Relaxed structures from a DFT study of 4H-SiC (P63mc) with P on 0.781% of the Si sites (3.8×10²⁰ cm⁻³); periodic array of neutral dopants, site beside 4 C (quasi-cubic), at the undoped r2SCAN lattice

They can include metastable forms, forms that only their symmetry keeps from distorting, and reference structures, such as a clean host or a free molecule. Many lattices were held, and may come from another functional.

A doped cell (128 C, 1 P and 127 Si atoms), relaxed in r2SCAN on the undoped crystal's lattice:
256
Lattice="12.3113 0 0 -6.1556 10.6619 0 0 0 20.1545" pbc="T T T"
P 0 0 0.002
Si -1.53 2.678 0.011
Si 1.53 2.678 0.011
Si 4.617 2.666 0.004
Si 7.694 2.666 0.004
Si -3.076 5.332 0.002
Si 0 5.337 0.003
Si 3.076 5.332 0.002
Si 6.156 5.33 0.004
Si -4.601 7.997 0.011
Si -1.534 7.994 0.003
Si 1.534 7.994 0.003
Si 4.601 7.997 0.011
Si -3.071 10.648 0.011
Si 3.071 10.648 0.011
Si 0 10.66 0.002
C 0 0 1.825
C 3.08 0.001 1.889
C 6.156 0.001 1.888
C 9.232 0.001 1.889
C -1.54 2.667 1.889
C 1.54 2.667 1.889
C 4.617 2.666 1.889
C 7.694 2.666 1.889
C -3.079 5.33 1.888
C 0 5.331 1.889
C 3.079 5.33 1.888
C 6.156 5.33 1.889
C -4.616 7.995 1.889
C -1.539 7.996 1.889
C 1.539 7.996 1.889
C 4.616 7.995 1.889
Si 0 1.794 2.512
Si 3.082 1.779 2.521
Si 6.156 1.777 2.522
Si 9.23 1.779 2.521
Si -1.539 4.447 2.522
Si 1.539 4.447 2.522
Si 4.617 4.442 2.522
Si 7.694 4.442 2.522
Si -3.074 7.105 2.522
Si 0 7.108 2.521
Si 3.074 7.105 2.522
Si 6.156 7.104 2.521
Si -4.602 9.765 2.512
Si -1.535 9.771 2.522
Si 1.535 9.771 2.522
Si 4.602 9.765 2.512
C 0 1.77 4.401
C 3.079 1.777 4.412
C 6.156 1.777 4.414
C 9.233 1.777 4.412
C -1.539 4.442 4.414
C 1.539 4.442 4.414
C 4.617 4.442 4.414
C 7.695 4.442 4.414
C -3.078 7.108 4.414
C 0 7.108 4.414
C 3.078 7.108 4.414
C 6.156 7.107 4.412
C -4.623 9.777 4.401
C -1.539 9.773 4.414
C 1.539 9.773 4.414
C 4.623 9.777 4.401
Si 0 0 5.039
Si 3.078 0.001 5.036
Si 6.156 0.001 5.04
Si 9.233 0.001 5.036
Si 1.54 2.665 5.036
Si 4.618 2.666 5.04
Si 7.693 2.666 5.04
Si 10.771 2.665 5.036
Si -3.078 5.331 5.04
Si 0 5.331 5.04
Si 3.078 5.331 5.04
Si 6.156 5.33 5.04
Si -1.539 7.996 5.04
Si 1.539 7.996 5.04
Si 4.618 7.996 5.036
Si 7.694 7.996 5.036
C 0 0 6.924
C 3.076 -0.001 6.923
C 6.156 0 6.927
C 9.235 -0.001 6.923
C -1.537 2.665 6.923
C 1.537 2.665 6.923
C 4.616 2.665 6.927
C 7.695 2.665 6.927
C -3.077 5.331 6.927
C 0 5.331 6.927
C 3.077 5.331 6.927
C 6.156 5.331 6.927
C -4.617 7.998 6.923
C -1.539 7.996 6.927
C 1.539 7.996 6.927
C 4.617 7.998 6.923
Si 1.539 0.889 7.557
Si 4.616 0.888 7.558
Si 7.695 0.888 7.558
Si 10.772 0.889 7.557
Si 0 3.554 7.557
Si 3.077 3.554 7.558
Si 6.156 3.554 7.559
Si 9.234 3.554 7.558
Si -1.539 6.22 7.56
Si 1.539 6.22 7.56
Si 4.617 6.22 7.558
Si 7.695 6.22 7.558
Si -3.078 8.885 7.557
Si 0 8.885 7.56
Si 3.078 8.885 7.557
Si 6.156 8.885 7.557
C 1.539 0.888 9.451
C 4.616 0.888 9.452
C 7.695 0.888 9.452
C 10.773 0.888 9.451
C 0 3.554 9.452
C 3.077 3.554 9.452
C 6.156 3.554 9.453
C 9.234 3.554 9.452
C -1.539 6.22 9.454
C 1.539 6.22 9.454
C 4.616 6.22 9.452
C 7.695 6.22 9.452
C -3.078 8.885 9.452
C 0 8.885 9.454
C 3.078 8.885 9.452
C 6.156 8.885 9.451
Si 0 0 10.076
Si 3.078 0 10.076
Si 6.156 0 10.077
Si 9.234 0 10.076
Si -1.539 2.665 10.076
Si 1.539 2.665 10.076
Si 4.616 2.665 10.077
Si 7.695 2.665 10.077
Si -3.078 5.331 10.077
Si 0 5.331 10.078
Si 3.078 5.331 10.077
Si 6.156 5.331 10.077
Si -4.617 7.997 10.076
Si -1.539 7.997 10.078
Si 1.539 7.997 10.078
Si 4.617 7.997 10.076
C 0 0 11.965
C 3.078 0 11.966
C 6.156 0 11.967
C 9.233 0 11.966
C -1.539 2.666 11.966
C 1.539 2.666 11.966
C 4.617 2.665 11.966
C 7.695 2.665 11.966
C -3.078 5.331 11.967
C 0 5.331 11.968
C 3.078 5.331 11.967
C 6.156 5.331 11.966
C -4.617 7.996 11.966
C -1.539 7.997 11.968
C 1.539 7.997 11.968
C 4.617 7.996 11.966
Si 0 1.777 12.595
Si 3.078 1.777 12.597
Si 6.156 1.777 12.597
Si 9.233 1.777 12.597
Si -1.539 4.442 12.598
Si 1.539 4.442 12.598
Si 4.617 4.442 12.597
Si 7.695 4.442 12.597
Si -3.078 7.108 12.598
Si 0 7.108 12.598
Si 3.078 7.108 12.598
Si 6.156 7.108 12.597
Si -4.616 9.773 12.595
Si -1.539 9.774 12.598
Si 1.539 9.774 12.598
Si 4.616 9.773 12.595
C 0 1.778 14.492
C 3.077 1.777 14.494
C 6.156 1.777 14.492
C 9.234 1.777 14.494
C -1.539 4.441 14.495
C 1.539 4.441 14.495
C 4.617 4.443 14.492
C 7.695 4.443 14.492
C -3.079 7.108 14.495
C 0 7.108 14.494
C 3.079 7.108 14.495
C 6.156 7.108 14.494
C -4.616 9.773 14.492
C -1.54 9.774 14.495
C 1.54 9.774 14.495
C 4.616 9.773 14.492
Si 0 0 15.104
Si 3.077 0.001 15.115
Si 6.156 0.001 15.116
Si 9.234 0.001 15.115
Si -1.539 2.665 15.115
Si 1.539 2.665 15.115
Si 4.617 2.666 15.115
Si 7.694 2.666 15.115
Si -3.079 5.331 15.116
Si 0 5.331 15.116
Si 3.079 5.331 15.116
Si 6.156 5.33 15.115
Si -4.617 7.997 15.115
Si -1.539 7.997 15.116
Si 1.539 7.997 15.116
Si 4.617 7.997 15.115
C 0 0 16.997
C 3.075 0.001 17.012
C 6.156 0.001 17.007
C 9.237 0.001 17.012
C -1.538 2.662 17.012
C 1.538 2.662 17.012
C 4.617 2.666 17.004
C 7.694 2.666 17.004
C -3.078 5.331 17.007
C 0 5.331 17.006
C 3.078 5.331 17.007
C 6.156 5.331 17.004
C -4.619 7.999 17.012
C -1.539 7.996 17.006
C 1.539 7.996 17.006
C 4.619 7.999 17.012
Si 1.532 0.884 17.621
Si 4.617 0.891 17.634
Si 7.695 0.891 17.634
Si 10.78 0.884 17.621
Si 0 3.557 17.634
Si 3.08 3.553 17.634
Si 6.156 3.554 17.634
Si 9.232 3.553 17.634
Si -1.539 6.219 17.635
Si 1.539 6.219 17.635
Si 4.619 6.218 17.634
Si 7.693 6.218 17.634
Si -3.076 8.884 17.634
Si 0 8.885 17.635
Si 3.076 8.884 17.634
Si 6.156 8.893 17.621
C 4.607 0.89 19.529
C 7.704 0.89 19.529
C 3.074 3.545 19.529
C 9.237 3.545 19.529
C 0 3.557 19.531
C 6.156 3.554 19.53
C -1.54 6.219 19.53
C 1.54 6.219 19.53
C 4.623 6.227 19.529
C 7.688 6.227 19.529
C -3.076 8.884 19.531
C 0 8.886 19.53
C 3.076 8.884 19.531
C 1.488 0.859 19.551
C 10.823 0.859 19.551
C 6.156 8.944 19.551

A doped cell (128 C, 1 P and 127 Si atoms), relaxed in r2SCAN on the undoped crystal's lattice:
256
Lattice="12.3113 0 0 -6.1556 10.6619 0 0 0 20.1545" pbc="T T T"
Si 0 0 -0.001
Si 3.078 0 -0.001
Si 6.156 0 -0.001
Si 9.234 0 -0.001
Si -1.539 2.666 -0.001
Si 1.539 2.665 -0.001
Si 4.617 2.665 0.001
Si 7.695 2.665 -0.001
Si -3.078 5.331 0.001
Si 0 5.331 0.001
Si 3.078 5.331 -0.001
Si 6.156 5.331 -0.001
Si -4.617 7.996 -0.001
Si -1.539 7.996 0.001
Si 1.539 7.996 -0.001
Si 4.617 7.997 -0.001
C 0 0 1.887
C 3.077 0 1.888
C 6.156 0 1.888
C 9.234 0 1.887
C -1.539 2.665 1.888
C 1.539 2.665 1.888
C 4.617 2.665 1.889
C 7.694 2.665 1.888
C -3.078 5.331 1.889
C 0 5.331 1.889
C 3.078 5.331 1.888
C 6.155 5.331 1.888
C -4.617 7.997 1.888
C -1.539 7.997 1.889
C 1.539 7.997 1.888
C 4.617 7.996 1.887
Si 0 1.777 2.519
Si 3.078 1.777 2.52
Si 6.156 1.777 2.52
Si 9.233 1.777 2.519
Si -1.539 4.442 2.519
Si 1.539 4.442 2.519
Si 4.617 4.442 2.52
Si 7.694 4.442 2.519
Si -3.078 7.108 2.519
Si 0 7.108 2.519
Si 3.078 7.108 2.519
Si 6.156 7.108 2.519
Si -4.617 9.773 2.519
Si -1.539 9.774 2.519
Si 1.539 9.773 2.519
Si 4.617 9.773 2.519
C 0 1.777 4.414
C 3.078 1.777 4.415
C 6.156 1.777 4.415
C 9.233 1.777 4.414
C -1.539 4.442 4.414
C 1.54 4.442 4.415
C 4.617 4.442 4.415
C 7.694 4.442 4.415
C -3.078 7.108 4.414
C 0 7.108 4.414
C 3.078 7.108 4.414
C 6.156 7.108 4.414
C -4.617 9.773 4.414
C -1.539 9.774 4.415
C 1.539 9.773 4.414
C 4.617 9.773 4.414
Si 0 0 5.037
Si 3.078 0.001 5.039
Si 6.156 0.001 5.039
Si 9.233 0 5.037
Si -1.539 2.666 5.037
Si 1.539 2.665 5.039
Si 4.617 2.665 5.039
Si 7.694 2.665 5.039
Si -3.078 5.331 5.038
Si 0 5.331 5.038
Si 3.078 5.331 5.039
Si 6.155 5.331 5.039
Si -4.616 7.996 5.037
Si -1.539 7.996 5.038
Si 1.539 7.996 5.037
Si 4.617 7.996 5.037
C 0 0 6.928
C 3.077 0 6.931
C 6.156 0 6.931
C 9.234 0 6.928
C -1.539 2.666 6.927
C 1.539 2.665 6.931
C 4.617 2.665 6.93
C 7.695 2.665 6.931
C -3.078 5.331 6.927
C 0 5.331 6.927
C 3.079 5.331 6.931
C 6.155 5.331 6.931
C -4.616 7.996 6.927
C -1.539 7.997 6.927
C 1.539 7.996 6.927
C 4.617 7.997 6.928
Si 1.538 0.888 7.56
Si 4.617 0.889 7.56
Si 7.696 0.888 7.56
Si 10.772 0.89 7.553
Si 0 3.555 7.558
Si 3.078 3.554 7.56
Si 6.155 3.554 7.56
Si 9.233 3.555 7.558
Si -1.539 6.219 7.557
Si 1.538 6.219 7.558
Si 4.617 6.221 7.56
Si 7.695 6.219 7.558
Si -3.077 8.885 7.558
Si -0.001 8.885 7.558
Si 3.077 8.884 7.553
Si 6.157 8.884 7.553
C 1.533 0.885 9.465
C 4.617 0.888 9.457
C 7.7 0.885 9.465
C 10.772 0.889 9.452
C 0 3.554 9.453
C 3.077 3.554 9.457
C 6.156 3.554 9.457
C 9.234 3.554 9.453
C -1.539 6.219 9.452
C 1.539 6.22 9.453
C 4.617 6.226 9.465
C 7.695 6.22 9.453
C -3.078 8.885 9.453
C 0 8.885 9.453
C 3.077 8.884 9.452
C 6.156 8.884 9.452
Si -1.539 2.67 10.074
Si 1.537 2.667 10.078
Si 4.617 2.665 10.08
Si 7.696 2.667 10.078
Si -3.077 5.331 10.076
Si -0.001 5.331 10.076
Si 3.076 5.332 10.078
Si 6.158 5.332 10.078
Si -4.613 7.994 10.074
Si -1.539 7.995 10.076
Si 1.535 7.994 10.074
Si 4.617 8.006 10.063
Si -3.078 10.66 10.078
Si 0 10.66 10.078
Si 3.086 10.657 10.063
Si 6.147 10.657 10.063
C 3.069 0 11.967
C 6.165 0 11.967
C -1.539 2.667 11.965
C 1.534 2.657 11.967
C 4.617 2.665 11.968
C 7.699 2.657 11.967
C -3.078 5.331 11.965
C 0 5.331 11.965
C 3.083 5.339 11.967
C 6.151 5.339 11.967
C -4.615 7.996 11.965
C -1.539 7.996 11.965
C 1.538 7.996 11.965
C 4.617 8.054 11.985
C 3.128 10.633 11.985
C 6.106 10.633 11.985
Si -0.01 1.79 12.606
Si 3.078 1.777 12.599
Si 6.156 1.777 12.599
Si 9.243 1.79 12.606
Si -1.539 4.447 12.597
Si 1.536 4.444 12.598
Si 4.617 4.443 12.599
Si 7.697 4.444 12.598
Si -3.074 7.106 12.597
Si -0.004 7.106 12.597
Si 3.062 7.11 12.606
Si 6.172 7.11 12.606
Si -4.61 9.759 12.606
Si -1.539 9.771 12.598
Si 1.533 9.759 12.606
P 4.617 9.773 12.593
C 4.617 9.773 14.428
C -0.001 1.779 14.492
C 3.078 1.777 14.492
C 6.156 1.777 14.492
C 9.235 1.779 14.492
C -1.539 4.443 14.491
C 1.538 4.443 14.491
C 4.617 4.443 14.492
C 7.695 4.443 14.491
C -3.078 7.108 14.491
C 0 7.108 14.491
C 3.075 7.108 14.492
C 6.158 7.108 14.492
C -4.615 9.771 14.492
C -1.539 9.773 14.491
C 1.537 9.771 14.492
Si 0.015 0.009 15.109
Si 3.082 0.002 15.118
Si 6.152 0.002 15.118
Si 9.219 0.009 15.109
Si -1.539 2.671 15.122
Si 1.542 2.668 15.118
Si 4.617 2.665 15.117
Si 7.691 2.668 15.118
Si -3.077 5.331 15.118
Si 0 5.331 15.118
Si 3.077 5.327 15.118
Si 6.156 5.327 15.118
Si -4.612 7.994 15.122
Si -1.539 7.996 15.118
Si 1.534 7.994 15.122
Si 4.617 7.979 15.109
C 3.077 -0.001 17.003
C 6.156 -0.001 17.003
C -1.539 2.666 17.005
C 1.538 2.666 17.003
C 4.617 2.665 17.004
C 7.695 2.666 17.003
C -3.078 5.331 17.005
C 0 5.331 17.005
C 3.077 5.332 17.003
C 6.156 5.332 17.003
C -4.616 7.996 17.005
C -1.539 7.996 17.005
C 1.538 7.996 17.005
C 4.617 8.004 16.992
C 3.084 10.658 16.992
C 6.149 10.658 16.992
Si 1.539 0.889 17.632
Si 4.617 0.889 17.636
Si 7.694 0.889 17.632
Si 10.772 0.89 17.633
Si 0 3.555 17.637
Si 3.078 3.554 17.636
Si 6.155 3.554 17.636
Si 9.233 3.555 17.637
Si -1.539 6.219 17.637
Si 1.538 6.219 17.637
Si 4.617 6.219 17.632
Si 7.695 6.219 17.637
Si -3.077 8.885 17.637
Si -0.001 8.885 17.637
Si 3.077 8.884 17.633
Si 6.157 8.884 17.633
C 1.537 0.887 19.526
C 4.617 0.889 19.529
C 7.696 0.887 19.526
C 10.772 0.888 19.526
C 0 3.554 19.53
C 3.078 3.554 19.529
C 6.156 3.554 19.529
C 9.233 3.554 19.53
C -1.539 6.219 19.531
C 1.539 6.219 19.53
C 4.617 6.222 19.526
C 7.695 6.219 19.53
C -3.078 8.885 19.53
C 0 8.885 19.53
C 3.078 8.885 19.526
C 6.155 8.885 19.526
